Relaxed structures from a DFT study of the reaction Al* + HfCl4(g) → [1 Hf in Al's place, with 1 Cl adsorbed]* + AlCl3(g) at a top Al atom (originally bonded to 3 O) on bare amorphous Al2O3

They can include metastable forms and reference structures, such as a clean host or a free molecule. Learned potentials proposed many of the starting structures, and made any amorphous part.

A slab (Al35ClH6HfO57), relaxed in r2SCAN+rVV10 with the first 52 atoms held:
100
Lattice="10.3634 0 0 -0.0736 10.699 0 0 0 30" pbc="T T F"
H 0.559 4.656 6
H 9.607 0.713 6.199
H 5.632 10.403 6.731
O 0.467 5.129 6.829
O 9.748 10.666 6.761
H 9.216 6.821 7.071
O 5.081 10.394 7.52
H 5.85 3.325 7.611
H 1.074 0.032 7.696
O 8.667 6.339 7.703
O 9.895 2.857 7.856
O 7.309 9.059 7.923
O 7.394 1.112 8.008
O 5.21 2.731 8.013
O 2.407 3.369 8.13
Al 9.449 4.684 8.081
Al 1.776 5.05 8.104
O 2.843 6.349 8.106
Al 8.641 10.293 8.097
O 1.708 0.529 8.281
Al 1.059 2.227 8.485
Al 5.694 1.061 8.626
O 7.882 4.029 8.639
O 9.609 8.793 8.656
Al 8.473 2.212 8.85
Al 5.698 9.097 8.78
Al 8.071 7.672 8.858
O 3.776 9.044 9.201
Al 3.864 3.176 9.336
O 0.419 4.942 9.326
O 9.387 0.712 9.424
Al 3.141 7.388 9.432
O 4.031 1.361 9.509
O 6.329 7.542 9.528
Al 2.936 10.63 9.5
O 5.972 10.427 9.972
Al 6.879 4.149 10.114
O 0.801 2.328 10.245
O 5.134 4.168 10.174
Al 10.305 8.272 10.16
O 1.593 7.613 10.329
O 9.011 7.104 10.36
O 7.605 2.534 10.503
O 2.728 4.054 10.619
Al 0.226 0.58 10.739
O 4.096 6.629 10.674
Al 0.954 4.024 10.781
O 1.936 10.629 10.955
O 7.274 5.504 11.122
Al 5.875 6.843 11.183
O 9.971 9.604 11.252
Al 4.009 4.947 11.604
Al 5.891 10.115 11.677
Al 8.944 6.042 11.781
Al 8.1 1.838 12.001
O 10.144 4.623 12
Al 1.827 7.176 12.051
O 6.293 8.396 12.142
O 9.78 1.366 12.179
O 7.25 0.377 12.478
O 0.106 7.342 12.501
O 4.397 10.536 12.542
O 2.449 5.624 12.612
O 5.2 5.947 12.648
O 4.583 3.472 12.684
Al 2.523 10.353 12.703
O 2.531 8.507 12.949
Al 10.084 9.018 12.928
O 2.337 1.486 13.221
O 7.594 2.813 13.421
Al 0.587 1.37 13.533
O 8.528 5.847 13.509
O 0.762 10.306 13.56
Al 3.508 2.615 13.811
Al 5.926 3.268 13.843
Al 6.902 8.347 13.82
O 8.538 9.06 13.781
Al 9.888 4.651 13.877
Al 7.792 10.634 14.141
O 0.004 2.89 14.186
Al 4.854 0.046 14.322
Al 2.414 5.361 14.369
Al 5.11 6.057 14.368
O 5.012 1.804 14.502
O 6.275 9.865 14.594
O 3.011 3.863 14.845
O 0.741 5.526 14.84
O 6.428 7.087 14.846
Al 2.697 8.379 14.764
Al 8.742 2.646 14.885
O 6.088 4.656 14.915
O 3.513 6.706 14.895
O 3.409 9.941 14.929
Al 7.686 5.728 15.128
O 8.692 0.98 15.171
O 8.721 4.266 15.426
O 1.196 8.172 15.603
O 8.66 6.805 16.166
Hf 0.17 6.73 16.349
Cl 1 5.975 18.419

A slab (Al35ClH6HfO57), relaxed in r2SCAN+rVV10 with the first 52 atoms held:
100
Lattice="10.3634 0 0 -0.0736 10.699 0 0 0 30" pbc="T T F"
H 0.559 4.656 6
H 9.607 0.713 6.199
H 5.632 10.403 6.731
O 0.467 5.129 6.829
O 9.748 10.666 6.761
H 9.216 6.821 7.071
O 5.081 10.394 7.52
H 5.85 3.325 7.611
H 1.074 0.032 7.696
O 8.667 6.339 7.703
O 9.895 2.857 7.856
O 7.309 9.059 7.923
O 7.394 1.112 8.008
O 5.21 2.731 8.013
O 2.407 3.369 8.13
Al 9.449 4.684 8.081
Al 1.776 5.05 8.104
O 2.843 6.349 8.106
Al 8.641 10.293 8.097
O 1.708 0.529 8.281
Al 1.059 2.227 8.485
Al 5.694 1.061 8.626
O 7.882 4.029 8.639
O 9.609 8.793 8.656
Al 8.473 2.212 8.85
Al 5.698 9.097 8.78
Al 8.071 7.672 8.858
O 3.776 9.044 9.201
Al 3.864 3.176 9.336
O 0.419 4.942 9.326
O 9.387 0.712 9.424
Al 3.141 7.388 9.432
O 4.031 1.361 9.509
O 6.329 7.542 9.528
Al 2.936 10.63 9.5
O 5.972 10.427 9.972
Al 6.879 4.149 10.114
O 0.801 2.328 10.245
O 5.134 4.168 10.174
Al 10.305 8.272 10.16
O 1.593 7.613 10.329
O 9.011 7.104 10.36
O 7.605 2.534 10.503
O 2.728 4.054 10.619
Al 0.226 0.58 10.739
O 4.096 6.629 10.674
Al 0.954 4.024 10.781
O 1.936 10.629 10.955
O 7.274 5.504 11.122
Al 5.875 6.843 11.183
O 9.971 9.604 11.252
Al 4.009 4.947 11.604
Al 5.93 10.066 11.682
Al 8.882 6.141 11.829
Al 8.098 1.788 11.968
Al 1.845 7.171 12.047
O 10.101 4.66 12.089
O 6.357 8.368 12.108
O 9.802 1.38 12.19
O 7.275 0.346 12.47
O 0.13 7.338 12.516
O 4.425 10.521 12.501
O 2.435 5.603 12.619
O 4.568 3.489 12.674
O 5.177 5.972 12.667
Al 2.581 10.34 12.696
O 2.573 8.486 12.933
Al 10.116 9.025 12.932
O 2.371 1.488 13.169
O 7.571 2.834 13.311
O 8.139 6.522 13.395
Al 0.649 1.317 13.508
O 0.824 10.283 13.551
Al 7.142 8.117 13.729
Al 3.534 2.593 13.805
Al 5.929 3.291 13.797
O 8.631 9.135 13.84
Al 10.195 4.502 13.894
Al 7.737 10.604 14.177
Al 4.909 0.011 14.28
O 0.076 2.777 14.273
Al 2.507 5.376 14.382
Al 5.15 6.13 14.392
O 5.048 1.795 14.457
O 6.271 9.765 14.527
Al 8.693 2.68 14.738
Al 2.729 8.406 14.746
O 2.992 3.831 14.836
O 6.134 4.685 14.869
O 0.832 5.543 14.87
O 3.535 6.728 14.915
O 3.395 9.993 14.857
O 8.776 4.403 14.994
Al 7.682 5.849 15.043
O 6.372 7.177 14.998
O 8.49 1.074 15.198
O 1.23 8.209 15.596
O 8.725 6.74 16.175
Hf 0.233 6.768 16.363
Cl 1.064 6.009 18.428

A slab (Al35ClH6HfO57), relaxed in r2SCAN+rVV10 with the first 52 atoms held:
100
Lattice="10.3634 0 0 -0.0736 10.699 0 0 0 30" pbc="T T F"
H 0.559 4.656 6
H 9.607 0.713 6.199
H 5.632 10.403 6.731
O 0.467 5.129 6.829
O 9.748 10.666 6.761
H 9.216 6.821 7.071
O 5.081 10.394 7.52
H 5.85 3.325 7.611
H 1.074 0.032 7.696
O 8.667 6.339 7.703
O 9.895 2.857 7.856
O 7.309 9.059 7.923
O 7.394 1.112 8.008
O 5.21 2.731 8.013
O 2.407 3.369 8.13
Al 9.449 4.684 8.081
Al 1.776 5.05 8.104
O 2.843 6.349 8.106
Al 8.641 10.293 8.097
O 1.708 0.529 8.281
Al 1.059 2.227 8.485
Al 5.694 1.061 8.626
O 7.882 4.029 8.639
O 9.609 8.793 8.656
Al 8.473 2.212 8.85
Al 5.698 9.097 8.78
Al 8.071 7.672 8.858
O 3.776 9.044 9.201
Al 3.864 3.176 9.336
O 0.419 4.942 9.326
O 9.387 0.712 9.424
Al 3.141 7.388 9.432
O 4.031 1.361 9.509
O 6.329 7.542 9.528
Al 2.936 10.63 9.5
O 5.972 10.427 9.972
Al 6.879 4.149 10.114
O 0.801 2.328 10.245
O 5.134 4.168 10.174
Al 10.305 8.272 10.16
O 1.593 7.613 10.329
O 9.011 7.104 10.36
O 7.605 2.534 10.503
O 2.728 4.054 10.619
Al 0.226 0.58 10.739
O 4.096 6.629 10.674
Al 0.954 4.024 10.781
O 1.936 10.629 10.955
O 7.274 5.504 11.122
Al 5.875 6.843 11.183
O 9.971 9.604 11.252
Al 4.009 4.947 11.604
Al 8.875 5.971 11.724
Al 5.915 10.12 11.665
Al 8.071 1.648 11.98
O 10.134 4.684 11.957
Al 1.958 7.287 12.103
O 9.812 1.323 12.181
O 6.316 8.391 12.152
O 7.347 0.164 12.356
O 2.496 5.686 12.626
O 5.235 5.928 12.607
O 4.487 10.604 12.615
O 4.563 3.481 12.709
Al 2.611 10.421 12.696
O 0.291 7.567 12.794
Al 10.078 9.237 12.903
O 2.762 8.588 12.962
O 2.353 1.485 13.282
O 7.559 2.7 13.37
O 8.691 6.02 13.522
Al 0.554 1.328 13.615
O 0.881 10.297 13.585
Al 5.937 3.274 13.83
Al 9.96 4.631 13.839
Al 6.977 8.552 13.79
Al 3.507 2.633 13.878
O 0.089 2.952 14.061
O 8.77 8.936 14.121
Al 5.191 6.145 14.309
Al 5.052 0.107 14.389
Al 2.459 5.412 14.408
O 5.041 1.868 14.573
Al 8.802 2.599 14.69
O 0.758 5.604 14.719
O 6.536 7.173 14.725
Al 2.891 8.424 14.809
O 6.541 10.01 14.762
O 9.189 0.954 14.947
O 2.99 3.891 14.887
O 6.123 4.712 14.859
O 3.617 6.723 14.894
Hf 10.121 7.322 15.026
Al 7.69 5.697 15.121
O 3.716 9.895 15.085
O 8.698 4.207 15.233
Al 8.213 10.255 15.355
O 1.364 8.196 15.6
O 8.739 6.669 16.152
Cl 8.561 9.656 17.318
